Relaxed structures from a DFT study of an O vacancy holding one H in amorphous InGaZnO4 of low density (5.53 g/cm³)

They can include metastable forms and reference structures, such as a clean host or a free molecule. Learned potentials proposed many of the starting structures, and made any amorphous part.

A periodic cell (24 Ga, 24 In, 96 O and 24 Zn atoms), relaxed in r2SCAN:
168
Lattice="13.0894 0 0 0 13.0894 0 0 0 13.0894" pbc="T T T"
In 1.083 0.236 0.08
Zn 3.627 4.258 0.103
Ga 3.999 0.867 0.211
O 7.597 2.304 0.166
O 8.09 9.546 0.196
O 9.77 6.942 0.26
Ga 9.355 2.521 0.35
O 9.648 4.368 0.392
In 9.776 10.795 0.386
O 11.643 12.019 0.411
In 13.031 10.293 0.569
O 1.796 3.717 0.706
Zn 11.487 7.618 0.736
O 4.604 2.538 0.792
O 12.959 6.185 0.841
O 4.285 10.486 0.884
O 5.406 8.034 0.997
Zn 5.771 11.739 1.127
O 1.482 8.881 1.281
Ga 6.376 2.128 1.409
O 2.901 0.052 1.464
O 11.259 9.452 1.543
Zn 2.606 11.03 1.464
O 0.078 1.21 1.571
Zn 7.26 8.655 1.609
O 10.257 1.836 1.786
O 4.23 5.328 1.83
In 9.294 5.732 2.025
Ga 5.619 6.511 2.032
O 9.324 12.024 2.031
O 6.023 0.419 2.108
Ga 1.039 2.696 2.057
O 0.841 11.455 2.111
O 7.455 6.709 2.182
In 11.232 0.016 2.272
O 6.594 10.478 2.415
Zn 4.742 9.336 2.479
Zn 4.184 3.495 2.729
O 12.73 3.725 2.753
O 6.181 3.227 2.894
In 12.843 5.784 2.911
Ga 11.066 2.903 3.041
O 10.957 6.896 2.966
Zn 1.67 8.651 3.177
Ga 8.071 11.342 3.155
O 2.431 2.355 3.271
Zn 2.699 0.381 3.384
O 3.142 9.904 3.427
O 9.908 4.256 3.465
O 1.494 6.738 3.551
O 4.938 7.46 3.61
In 11.09 9.661 3.601
Zn 3.345 6.156 3.691
O 11.68 11.663 3.802
Ga 5.863 0.228 3.902
O 9.005 9.93 3.851
Ga 0.4 11.402 3.866
O 11.494 1.377 4.024
O 7.435 12.508 4.436
O 4.238 12.711 4.383
O 3.847 4.367 4.477
O 0.368 9.592 4.457
Ga 6.572 3.192 4.67
O 1.631 12.387 4.756
Ga 10.81 6.763 4.866
O 8.212 2.432 5.107
Zn 2.423 3.128 5.108
O 12.358 5.79 5.087
O 5.762 1.602 5.227
O 7.484 7.833 5.241
Ga 5.672 8.113 5.205
In 3.603 10.861 5.193
O 10.62 8.545 5.363
O 6.373 4.767 5.539
Ga 8.778 9.081 5.452
O 5.462 9.915 5.475
In 9.41 3.986 5.635
O 9.354 6.009 5.581
Zn 1.222 6.341 5.606
Ga 11.393 1.278 5.834
O 3.122 6.602 5.778
Ga 4.534 5.266 6.043
In 8.017 0.597 6.088
O 11.12 3.079 6.236
O 1.369 4.369 6.162
Ga 0.87 9.518 6.305
O 2.601 1.741 6.508
O 9.987 0.361 6.59
In 4.478 0.856 6.691
In 7.483 6.186 6.663
O 5.412 6.963 6.693
O 2.704 9.499 6.677
O 0.392 7.824 6.788
In 1.39 13.005 6.806
In 12.541 4.363 6.876
O 12.744 0.979 7.006
O 8.394 10.051 6.96
Zn 6.515 10.615 6.984
O 0.074 11.053 6.99
O 3.406 12.132 6.989
O 6.475 12.64 7.154
O 4.15 4.153 7.403
Zn 3.548 7.598 7.389
O 8.605 4.424 7.634
Zn 2.302 3.611 7.867
O 11.445 5.885 7.866
Ga 12.207 7.53 8.029
O 8.239 7.086 8.346
In 11.541 10.989 8.267
Zn 8.897 8.844 8.379
O 5.345 9.705 8.366
Zn 9.928 0.812 8.521
O 8.055 1.49 8.525
O 10.955 8.895 8.46
In 3.539 10.708 8.503
O 5.062 1.405 8.702
O 0.393 3.753 8.691
Ga 6.606 0.391 8.85
Zn 13.086 1.731 8.879
O 1.408 0.266 8.989
In 9.678 5.751 8.962
Zn 7.956 3.343 9.122
Zn 4.83 3.529 9.091
O 2.882 6.984 9.088
O 9.94 12.006 9.055
O 11.241 1.827 9.482
O 1.864 10.129 9.47
O 3.024 3.098 9.642
O 13.045 7.378 9.699
Zn 1.684 8.309 9.819
O 6.422 4.203 9.855
Ga 5.963 8.899 9.905
In 3.129 1.108 9.971
O 7.811 9.248 10.044
O 3.836 12.191 10.04
Zn 0.424 5.206 10.06
O 6.794 12.197 10.119
O 12.276 10.772 10.194
O 5.41 7.205 10.327
O 9.517 4.209 10.461
In 8.643 11.175 10.477
In 1.009 11.742 10.486
O 10.159 6.904 10.72
In 11.607 8.717 10.653
Ga 11.026 3.104 10.796
Ga 3.485 6.517 10.808
Ga 6.185 5.627 10.98
Ga 5.255 11.79 11.137
O 13.082 0.395 11.322
O 12.268 4.322 11.339
O 5.346 9.969 11.289
O 1.675 5.776 11.512
O 10.023 9.731 11.517
In 11.123 0.007 11.656
O 4.489 5.238 11.749
O 2.949 8.086 11.736
O 7.714 6.186 11.802
In 8.611 8.146 11.835
O 2.714 1.079 12.018
Ga 9.501 5.5 12.002
O 9.263 12.329 12.031
O 10.451 1.949 12.086
O 12.671 8.558 12.416
O 1.416 11.334 12.524
O 5.336 12.832 12.636
Zn 4.362 9.024 12.692
Zn 0.43 4.567 12.762
In 1.321 7.424 12.905

A periodic cell (24 Ga, 24 In, 96 O and 24 Zn atoms), relaxed in r2SCAN:
168
Lattice="13.0894 0 0 0 13.0894 0 0 0 13.0894" pbc="T T T"
In 1.088 0.276 0.073
Zn 3.597 4.328 0.108
Ga 4.012 0.912 0.223
O 7.615 2.368 0.181
O 8.086 9.562 0.182
O 9.75 6.961 0.282
Ga 9.382 2.533 0.365
O 9.718 4.383 0.413
In 9.755 10.849 0.36
O 11.641 12.04 0.381
In 13.022 10.315 0.577
Zn 11.459 7.668 0.716
O 4.616 2.579 0.804
O 1.804 3.749 0.75
O 12.924 6.205 0.824
O 4.283 10.503 0.872
O 5.408 8.053 1.006
Zn 5.766 11.761 1.122
O 1.475 8.872 1.25
O 2.9 0.073 1.448
Ga 6.39 2.172 1.415
Zn 2.594 11.044 1.413
O 11.234 9.487 1.533
O 0.079 1.215 1.586
Zn 7.27 8.671 1.6
O 10.23 1.845 1.834
O 4.226 5.356 1.835
In 9.301 5.748 2.043
Ga 5.621 6.531 2.045
O 9.309 12.054 2.022
O 6.009 0.458 2.102
Ga 1.036 2.705 2.062
O 0.848 11.463 2.108
O 7.456 6.723 2.187
In 11.236 0.033 2.254
O 6.585 10.508 2.405
Zn 4.745 9.359 2.477
Zn 4.189 3.516 2.714
O 12.726 3.746 2.736
O 6.192 3.266 2.904
In 12.821 5.805 2.918
O 10.954 6.933 2.98
Ga 11.074 2.913 3.058
Zn 1.668 8.655 3.145
Ga 8.061 11.37 3.151
O 2.434 2.342 3.259
Zn 2.679 0.366 3.369
O 3.139 9.909 3.416
O 9.933 4.279 3.486
O 1.486 6.743 3.545
O 4.93 7.463 3.619
In 11.061 9.663 3.587
Zn 3.34 6.161 3.697
O 8.975 9.938 3.832
O 11.669 11.666 3.782
Ga 5.847 0.252 3.891
Ga 0.387 11.39 3.857
O 11.522 1.392 4.04
O 0.365 9.583 4.437
O 7.408 12.525 4.438
O 4.226 12.743 4.409
O 3.853 4.365 4.48
Ga 6.576 3.23 4.678
O 1.62 12.381 4.74
Ga 10.807 6.787 4.888
Zn 2.38 3.149 5.038
O 8.212 2.481 5.12
O 12.334 5.785 5.088
O 5.777 1.621 5.236
O 7.474 7.82 5.233
Ga 5.664 8.107 5.214
In 3.591 10.857 5.184
O 10.591 8.569 5.357
Ga 8.747 9.093 5.437
O 5.448 9.913 5.467
O 6.356 4.766 5.607
O 9.353 6.011 5.591
Zn 1.207 6.347 5.596
In 9.462 3.99 5.656
Ga 11.35 1.257 5.84
O 3.116 6.59 5.786
In 7.93 0.646 6.092
O 1.337 4.372 6.104
Ga 4.517 5.265 6.066
O 11.153 3.059 6.3
Ga 0.867 9.489 6.287
O 2.551 1.736 6.474
O 9.896 0.401 6.565
In 4.438 0.846 6.647
In 7.497 6.2 6.684
O 5.406 6.966 6.712
O 2.701 9.492 6.675
O 0.372 7.805 6.759
In 1.354 12.956 6.79
In 12.55 4.394 6.933
O 8.338 10.048 6.941
O 12.606 0.734 7.046
Zn 6.482 10.628 6.982
O 0.083 11.014 6.983
O 3.375 12.129 6.975
O 6.37 12.669 7.158
O 4.106 4.115 7.406
Zn 3.545 7.627 7.38
Zn 2.286 3.447 7.706
O 8.666 4.438 7.664
O 11.491 5.927 7.901
Ga 12.23 7.591 8.072
In 11.504 11.058 8.2
O 8.275 7.087 8.362
Zn 8.902 8.866 8.365
O 10.929 8.969 8.425
O 5.322 9.721 8.37
Zn 9.83 0.78 8.505
O 7.958 1.499 8.486
In 3.526 10.734 8.51
O 0.44 3.449 8.573
O 4.951 1.458 8.716
Ga 6.502 0.417 8.855
Zn 12.983 1.561 8.859
O 9.796 11.951 8.914
O 1.436 0.256 8.962
Zn 7.897 3.355 9.039
In 9.734 5.769 9.005
Zn 4.761 3.596 9.117
O 2.937 7.016 9.098
O 1.849 10.18 9.476
O 11.171 1.641 9.579
O 2.897 3.193 9.719
O 13.041 7.725 9.702
O 6.402 4.207 9.838
Zn 1.746 8.338 9.819
Ga 5.954 8.916 9.906
In 3.097 1.131 9.979
O 7.797 9.262 10.038
O 3.827 12.22 10.047
O 6.749 12.232 10.119
O 12.165 11.024 10.195
Zn 1.214 4.193 10.279
O 5.434 7.221 10.359
In 8.606 11.2 10.449
O 9.682 4.23 10.518
In 1.009 11.773 10.491
In 11.61 8.882 10.638
Ga 11.108 3.03 10.839
Ga 3.516 6.526 10.82
O 10.174 6.94 10.753
Ga 6.212 5.632 10.985
Ga 5.229 11.803 11.154
O 0.053 0.451 11.318
O 12.637 3.897 11.303
O 5.319 9.982 11.286
O 9.998 9.777 11.511
O 1.807 5.668 11.56
In 11.162 13.079 11.564
O 4.532 5.228 11.742
O 2.938 8.089 11.734
O 7.74 6.174 11.798
In 8.623 8.159 11.82
O 2.735 1.153 12.023
Ga 9.523 5.516 12.023
O 9.272 12.364 11.974
O 10.498 1.92 12.15
O 12.648 8.601 12.421
O 1.418 11.36 12.532
O 5.33 12.859 12.642
Zn 4.355 9.026 12.698
Zn 0.376 4.606 12.849
In 1.287 7.421 12.851

A periodic cell (24 Ga, 1 H, 24 In, 95 O and 24 Zn atoms, charge +1), relaxed in r2SCAN:
168
Lattice="13.0894 0 0 0 13.0894 0 0 0 13.0894" pbc="T T T"
In 1.092 0.319 0.008
Zn 3.735 4.298 0.124
O 8.166 9.49 0.13
O 9.788 6.869 0.17
Ga 4.034 0.92 0.277
O 7.627 2.154 0.273
In 9.724 10.912 0.29
O 11.612 12.083 0.333
Ga 9.361 2.416 0.543
Zn 11.457 7.703 0.525
In 12.994 10.352 0.522
O 9.454 4.292 0.697
O 1.935 3.808 0.842
O 12.924 6.274 0.785
O 4.685 2.553 0.925
O 5.416 8.053 0.945
O 4.257 10.52 0.884
O 1.448 8.914 1.194
Zn 5.758 11.76 1.167
O 2.898 0.069 1.46
Zn 7.275 8.676 1.534
O 11.243 9.449 1.472
Zn 2.587 11.056 1.499
O 0.121 1.24 1.558
Ga 6.436 2.088 1.556
O 4.309 5.297 1.832
O 10.248 1.785 2.008
Ga 5.637 6.54 1.982
O 9.289 12.059 1.978
Ga 1.099 2.708 2.064
O 0.81 11.49 2.068
O 6.055 0.382 2.227
In 9.281 5.727 2.219
O 7.466 6.725 2.163
In 11.275 13.082 2.246
Zn 4.719 9.34 2.442
O 6.604 10.453 2.381
O 12.749 3.734 2.72
Zn 4.294 3.498 2.812
In 12.787 5.796 2.862
O 10.91 6.873 3.028
O 6.318 3.227 3.057
Zn 1.626 8.638 3.085
Ga 8.094 11.315 3.121
Ga 11.148 2.861 3.186
O 2.492 2.346 3.288
Zn 2.714 0.361 3.389
O 3.1 9.892 3.39
O 1.454 6.719 3.51
O 4.863 7.451 3.527
In 11.101 9.584 3.539
O 9.962 4.192 3.637
Zn 3.301 6.144 3.578
O 11.645 11.636 3.745
O 9.031 9.907 3.807
Ga 0.368 11.404 3.826
Ga 5.897 0.103 4.01
O 11.681 1.374 4.175
O 0.294 9.565 4.334
O 4.226 12.659 4.419
O 3.858 4.457 4.517
O 7.441 12.332 4.523
O 1.613 12.371 4.722
Ga 6.834 2.926 4.779
Ga 10.798 6.705 4.948
Zn 2.352 3.139 5.042
O 8.469 2.06 5.128
O 12.296 5.658 5.082
O 7.476 7.811 5.082
Ga 5.64 8.052 5.099
In 3.549 10.814 5.189
O 5.771 1.518 5.266
O 10.582 8.494 5.331
Ga 8.76 9.079 5.412
O 5.375 9.809 5.491
Zn 1.086 6.306 5.561
In 9.415 3.837 5.73
O 9.381 5.881 5.69
O 2.953 6.691 5.846
Ga 11.396 1.057 5.935
O 7.067 4.181 6.131
O 1.278 4.318 6.126
In 8.171 0.275 6.227
Ga 4.186 5.333 6.153
Ga 0.744 9.514 6.208
O 5.451 6.69 6.402
O 2.531 1.699 6.459
In 7.5 6.258 6.536
O 11.034 2.807 6.599
O 10.168 12.869 6.582
In 4.433 0.823 6.677
O 0.284 7.818 6.653
O 2.568 9.546 6.652
O 0.028 11.072 6.833
In 1.356 12.921 6.801
In 12.472 4.335 6.987
O 8.292 9.897 6.966
Zn 6.442 10.505 7.005
O 3.379 12.113 6.987
O 12.605 0.64 7.238
O 6.411 12.531 7.194
O 4.032 4.045 7.374
Zn 3.19 7.799 7.38
Zn 2.199 3.327 7.71
In 11.29 11.396 7.825
O 11.487 5.964 7.894
O 9.152 4.055 8.007
Ga 12.139 7.689 7.986
O 7.942 1.543 8.144
Zn 7.286 3.501 8.093
O 10.941 9.194 8.197
O 8.223 6.909 8.308
Zn 9.83 2.291 8.449
Zn 8.976 8.696 8.435
O 5.23 9.659 8.374
O 0.392 3.433 8.625
In 3.523 10.803 8.587
O 5 1.482 8.685
Ga 6.559 0.441 8.796
H 9.453 11.631 8.763
O 1.514 0.269 8.977
Zn 12.989 1.53 9.044
In 9.774 5.757 9.127
O 2.911 7.049 9.095
Zn 4.628 3.661 9.167
O 6.342 4.328 9.53
O 1.802 10.247 9.474
O 13.012 7.904 9.578
O 11.127 1.811 9.716
O 2.861 3.157 9.715
Zn 1.728 8.393 9.828
Ga 5.951 8.955 9.92
O 11.923 11.379 9.874
In 3.152 1.112 10.021
O 7.784 9.281 9.994
O 3.939 12.263 10.066
O 6.816 12.349 10.141
Zn 1.261 4.208 10.295
O 10.127 7.47 10.291
In 8.646 11.245 10.341
O 5.414 7.26 10.365
In 11.588 9.139 10.421
In 0.836 11.831 10.38
O 10.067 4.51 10.838
Ga 6.224 5.646 10.816
Ga 3.534 6.567 10.818
Ga 11.27 3.115 11.087
O 0.014 0.575 11.236
Ga 5.33 11.871 11.185
O 5.374 10.046 11.302
In 11.117 0.097 11.541
O 12.897 3.749 11.482
O 1.828 5.745 11.53
O 10.028 9.938 11.471
O 4.565 5.174 11.642
O 7.772 6.138 11.641
O 2.954 8.153 11.693
In 8.73 8.174 11.709
O 9.237 12.456 11.881
O 2.78 1.22 12.062
O 10.575 1.994 12.342
Ga 9.323 5.34 12.292
O 12.623 8.701 12.26
O 1.295 11.428 12.404
Zn 4.359 9.088 12.67
O 5.363 12.883 12.703
In 1.252 7.519 12.756
Zn 0.558 4.685 12.922

A periodic cell (24 Ga, 1 H, 24 In, 95 O and 24 Zn atoms, charge +1), relaxed in HSE06:
168
Lattice="13.0894 0 0 0 13.0894 0 0 0 13.0894" pbc="T T T"
In 1.092 0.287 0.018
Zn 3.746 4.298 0.136
O 9.793 6.866 0.129
O 8.194 9.471 0.134
Ga 4.022 0.913 0.277
O 7.605 2.146 0.285
In 9.719 10.902 0.293
O 11.59 12.068 0.36
Ga 9.335 2.423 0.516
In 12.985 10.341 0.532
Zn 11.45 7.688 0.563
O 9.418 4.296 0.664
O 1.937 3.806 0.85
O 12.936 6.268 0.795
O 4.679 2.536 0.933
O 5.419 8.047 0.949
O 4.255 10.511 0.906
O 1.427 8.907 1.202
Zn 5.742 11.76 1.188
O 2.898 0.052 1.461
O 0.134 1.23 1.549
Zn 7.269 8.673 1.522
O 11.251 9.441 1.503
Zn 2.586 11.041 1.527
Ga 6.422 2.068 1.569
O 4.326 5.293 1.841
O 10.269 1.789 1.945
Ga 5.644 6.541 1.984
O 9.284 12.043 1.98
Ga 1.1 2.697 2.06
O 0.804 11.478 2.067
In 9.259 5.686 2.203
O 7.469 6.704 2.155
In 11.245 13.079 2.249
O 6.068 0.368 2.25
O 6.614 10.444 2.39
Zn 4.717 9.331 2.453
O 12.742 3.721 2.712
Zn 4.301 3.499 2.827
In 12.8 5.774 2.856
O 10.899 6.79 2.979
O 6.315 3.197 3.075
Zn 1.604 8.643 3.094
Ga 8.084 11.322 3.131
Ga 11.132 2.855 3.156
O 2.484 2.342 3.292
Zn 2.728 0.36 3.393
O 3.094 9.877 3.408
O 1.454 6.712 3.502
O 4.875 7.453 3.525
In 11.095 9.636 3.55
O 9.919 4.151 3.615
Zn 3.309 6.146 3.576
O 11.654 11.66 3.748
Ga 0.374 11.421 3.823
O 9.045 9.955 3.85
Ga 5.895 0.09 4.031
O 11.618 1.362 4.145
O 0.278 9.589 4.342
O 4.233 12.607 4.383
O 3.852 4.465 4.527
O 7.451 12.344 4.537
O 1.614 12.374 4.726
Ga 6.823 2.897 4.798
Ga 10.787 6.684 4.894
Zn 2.362 3.135 5.05
O 12.299 5.672 5.062
O 7.49 7.81 5.074
Ga 5.653 8.039 5.102
O 8.45 2.031 5.154
In 3.564 10.799 5.195
O 5.722 1.513 5.261
O 10.583 8.47 5.272
Ga 8.772 9.069 5.415
Zn 1.087 6.31 5.544
O 5.373 9.785 5.514
In 9.402 3.816 5.715
O 9.393 5.854 5.665
Ga 11.414 1.072 5.916
O 2.959 6.704 5.851
O 7.091 4.161 6.13
O 1.267 4.324 6.109
In 8.209 0.251 6.247
Ga 4.183 5.346 6.157
Ga 0.723 9.549 6.206
O 5.487 6.652 6.357
O 2.566 1.707 6.473
In 7.521 6.24 6.503
O 11.039 2.829 6.556
O 2.542 9.585 6.648
O 10.212 12.883 6.629
In 4.448 0.839 6.719
O 0.323 7.841 6.672
O 0.001 11.104 6.837
In 1.383 12.929 6.793
In 12.474 4.336 6.966
O 8.308 9.874 6.971
Zn 6.459 10.499 7.016
O 3.399 12.129 6.986
O 12.707 0.775 7.14
O 6.455 12.537 7.206
O 4.015 4.084 7.396
Zn 3.053 7.811 7.385
Zn 2.199 3.344 7.707
In 11.26 11.318 7.828
O 11.521 5.962 7.897
O 9.173 4.051 8.001
Ga 12.168 7.684 7.993
Zn 7.312 3.511 8.121
O 7.963 1.541 8.159
O 10.946 9.165 8.166
O 8.238 6.877 8.271
Zn 9.835 2.282 8.445
O 5.244 9.718 8.408
Zn 8.97 8.667 8.456
O 0.404 3.477 8.612
In 3.543 10.847 8.602
O 5.029 1.49 8.688
H 9.426 11.588 8.747
Ga 6.584 0.446 8.807
O 1.496 0.268 8.99
Zn 12.992 1.565 8.975
In 9.794 5.758 9.097
O 2.888 7.093 9.12
Zn 4.629 3.645 9.167
O 6.337 4.329 9.544
O 1.838 10.294 9.494
O 13.022 7.942 9.584
O 11.161 1.84 9.69
O 2.861 3.138 9.726
O 11.92 11.326 9.846
Zn 1.733 8.45 9.886
Ga 5.944 8.973 9.938
In 3.127 1.11 10.035
O 7.778 9.28 10.012
O 3.988 12.31 10.049
O 10.104 7.492 10.245
O 6.847 12.363 10.159
Zn 1.256 4.219 10.294
In 8.659 11.235 10.347
O 5.4 7.278 10.368
In 11.58 9.125 10.431
In 0.793 11.834 10.377
O 10.086 4.541 10.817
Ga 6.209 5.663 10.809
Ga 3.517 6.584 10.829
Ga 11.275 3.132 11.061
Ga 5.353 11.893 11.188
O 13.074 0.541 11.272
O 5.368 10.07 11.312
O 12.897 3.745 11.483
O 1.815 5.763 11.538
O 10.029 9.931 11.473
In 11.109 0.119 11.6
O 4.554 5.196 11.642
O 7.763 6.149 11.625
O 2.935 8.158 11.72
In 8.739 8.169 11.704
O 9.253 12.437 11.882
O 2.764 1.191 12.068
O 10.519 2.019 12.286
Ga 9.311 5.346 12.263
O 12.608 8.692 12.275
O 1.254 11.412 12.394
Zn 4.359 9.098 12.675
O 5.354 12.881 12.715
In 1.232 7.52 12.769
Zn 0.568 4.682 12.919

A periodic cell (24 Ga, 24 In, 96 O and 24 Zn atoms), relaxed in HSE06:
168
Lattice="13.0894 0 0 0 13.0894 0 0 0 13.0894" pbc="T T T"
In 1.087 0.276 0.066
Zn 3.625 4.33 0.113
Ga 3.999 0.91 0.206
O 7.601 2.347 0.203
O 8.116 9.53 0.193
O 9.764 6.943 0.259
Ga 9.361 2.54 0.357
O 9.676 4.382 0.402
In 9.746 10.837 0.368
O 11.618 12.029 0.414
In 13.001 10.309 0.596
O 4.611 2.565 0.795
O 1.823 3.74 0.756
O 12.955 6.207 0.836
Zn 11.457 7.653 0.764
O 4.271 10.503 0.883
O 5.404 8.057 1.028
Zn 5.739 11.77 1.135
O 1.456 8.881 1.256
O 2.892 0.072 1.431
Ga 6.37 2.157 1.425
Zn 2.566 11.041 1.362
O 0.089 1.212 1.571
Zn 7.259 8.668 1.599
O 11.229 9.484 1.569
O 10.258 1.84 1.789
O 4.245 5.348 1.836
In 9.287 5.721 2.02
O 9.313 12.038 2.03
O 6 0.45 2.117
Ga 1.04 2.699 2.055
Ga 5.624 6.531 2.053
O 0.84 11.45 2.116
O 7.458 6.702 2.171
In 11.222 0.031 2.266
O 6.587 10.509 2.402
Zn 4.729 9.365 2.48
Zn 4.181 3.521 2.724
O 12.724 3.74 2.721
O 6.173 3.237 2.921
In 12.841 5.788 2.918
O 10.949 6.853 2.932
Ga 11.07 2.911 3.031
Zn 1.652 8.665 3.152
Ga 8.044 11.386 3.152
O 2.427 2.339 3.263
Zn 2.681 0.358 3.361
O 9.894 4.239 3.464
O 1.487 6.741 3.545
O 3.143 9.882 3.451
O 4.941 7.445 3.628
In 11.031 9.73 3.6
Zn 3.344 6.167 3.714
O 11.684 11.69 3.795
Ga 5.833 0.254 3.904
O 8.965 9.984 3.867
Ga 0.399 11.394 3.864
O 11.489 1.394 4.021
O 7.407 12.551 4.434
O 4.222 12.709 4.387
O 3.85 4.371 4.493
O 0.37 9.602 4.458
Ga 6.544 3.22 4.696
O 1.615 12.391 4.75
Ga 10.793 6.769 4.835
Zn 2.381 3.146 5.045
O 12.329 5.797 5.071
O 5.73 1.618 5.236
O 8.171 2.479 5.162
O 7.477 7.814 5.221
Ga 5.668 8.099 5.215
In 3.601 10.848 5.193
O 10.578 8.55 5.292
Ga 8.743 9.085 5.434
O 5.445 9.899 5.482
In 9.452 3.977 5.63
O 6.346 4.756 5.626
O 9.353 5.99 5.562
Zn 1.206 6.356 5.596
Ga 11.357 1.273 5.824
O 3.119 6.598 5.8
In 7.948 0.632 6.096
O 1.319 4.377 6.091
Ga 4.513 5.272 6.079
O 11.157 3.08 6.255
Ga 0.87 9.504 6.298
O 2.566 1.738 6.489
O 9.909 0.425 6.561
In 4.441 0.849 6.669
In 7.508 6.195 6.659
O 5.417 6.964 6.706
O 2.699 9.516 6.695
O 0.376 7.819 6.767
In 1.363 12.961 6.791
In 12.544 4.397 6.919
O 8.339 10.018 6.943
O 12.653 0.795 6.994
Zn 6.488 10.619 6.99
O 0.079 11.019 7.008
O 3.38 12.14 6.971
O 6.389 12.671 7.154
O 4.086 4.151 7.43
Zn 3.552 7.63 7.39
O 8.68 4.439 7.646
Zn 2.279 3.457 7.703
O 11.503 5.917 7.908
Ga 12.239 7.579 8.077
In 11.51 10.999 8.225
O 8.279 7.062 8.338
Zn 8.899 8.841 8.373
O 10.925 8.94 8.409
O 5.324 9.743 8.392
Zn 9.846 0.777 8.51
O 7.963 1.49 8.476
In 3.541 10.764 8.513
O 0.442 3.477 8.561
O 4.969 1.463 8.704
Zn 12.982 1.583 8.821
Ga 6.511 0.411 8.851
O 9.829 11.943 8.911
O 1.422 0.24 8.976
Zn 7.836 3.354 8.956
In 9.739 5.768 8.992
Zn 4.74 3.594 9.13
O 2.95 7.046 9.119
O 1.915 10.208 9.535
O 11.182 1.685 9.55
O 2.89 3.161 9.724
O 13.048 7.735 9.702
O 6.394 4.22 9.823
Zn 1.746 8.363 9.82
Ga 5.962 8.938 9.92
In 3.09 1.112 9.968
O 7.806 9.273 10.041
O 3.909 12.257 10.006
O 6.796 12.248 10.125
O 12.191 10.923 10.18
Zn 1.218 4.19 10.283
O 5.439 7.248 10.375
In 8.643 11.199 10.439
O 9.747 4.286 10.526
In 0.963 11.755 10.499
O 10.168 6.979 10.722
In 11.597 8.835 10.659
Ga 11.127 3.046 10.825
Ga 3.509 6.544 10.838
Ga 6.213 5.651 10.965
Ga 5.272 11.823 11.146
O 0.009 0.407 11.336
O 12.673 3.851 11.328
O 5.343 10.006 11.301
O 10.002 9.782 11.513
O 1.804 5.686 11.563
In 11.136 0.028 11.655
O 4.537 5.238 11.724
O 7.748 6.188 11.766
O 2.938 8.089 11.768
In 8.637 8.162 11.813
O 2.721 1.121 12.005
Ga 9.522 5.527 12.011
O 9.275 12.348 11.982
O 10.452 1.946 12.114
O 12.63 8.596 12.446
O 1.382 11.36 12.542
O 5.324 12.863 12.641
Zn 4.372 9.036 12.698
Zn 0.408 4.616 12.853
In 1.277 7.439 12.859
